Relaxed surfaces of HfP2S6 (R3)

Miller indices refer to the conventional cell with roughly a = 6.0 Å, c = 18.9 Å. A slab's termination, or an adsorbate's site, needn't be the most stable one. Unless it was free, the lattice is the bulk crystal's, which may come from another functional.

A (0001) slab (2 Hf, 4 P and 12 S atoms), relaxed in r2SCAN+rVV10 with the first 8 atoms held:
18
Lattice="6.1091 0 0 -3.0545 5.2906 0 0 0 24.6665" pbc="T T F"
P 3.055 1.764 10.246
S 4.154 0.129 10.797
S 1.089 1.628 10.797
S 3.92 3.533 10.797
S -0.843 1.782 13.869
S 1.933 3.67 13.869
S -1.09 5.13 13.869
P 0 0 14.418
S 1.937 0.165 7.51
S 4.998 1.596 7.51
S 2.228 3.53 7.51
P 3.055 1.764 8.061
Hf 0 0 9.164
Hf 0 3.527 15.52
P 0 0 16.606
S 0.833 1.762 17.163
S -1.946 3.688 17.163
S 1.112 5.131 17.163

A (0001) slab (3 Hf, 6 P and 18 S atoms), relaxed in r2SCAN+rVV10 with the first 9 atoms held:
27
Lattice="6.1091 0 0 -3.0545 5.2906 0 0 0 31.0359" pbc="T T F"
S -0.843 1.782 13.869
S 1.933 3.67 13.869
S -1.09 5.13 13.869
P 0 0 14.418
Hf 0 3.527 15.528
P 0 0 16.615
S 0.866 1.769 17.166
S -1.955 3.656 17.166
S 1.089 5.155 17.166
S 1.938 0.165 7.395
S 4.998 1.596 7.395
S 2.228 3.53 7.395
P 3.055 1.764 7.95
Hf 0 0 9.049
P 3.055 1.764 10.134
S 4.154 0.149 10.685
S 1.107 1.619 10.685
S 3.903 3.523 10.685
S 2.218 0.002 20.353
S 4.998 1.92 20.353
S 1.947 3.368 20.353
P 0 3.527 20.904
Hf 3.055 1.764 21.998
P 0 3.527 23.09
S 3.885 0 23.647
S 1.112 1.926 23.647
S -1.943 3.364 23.647
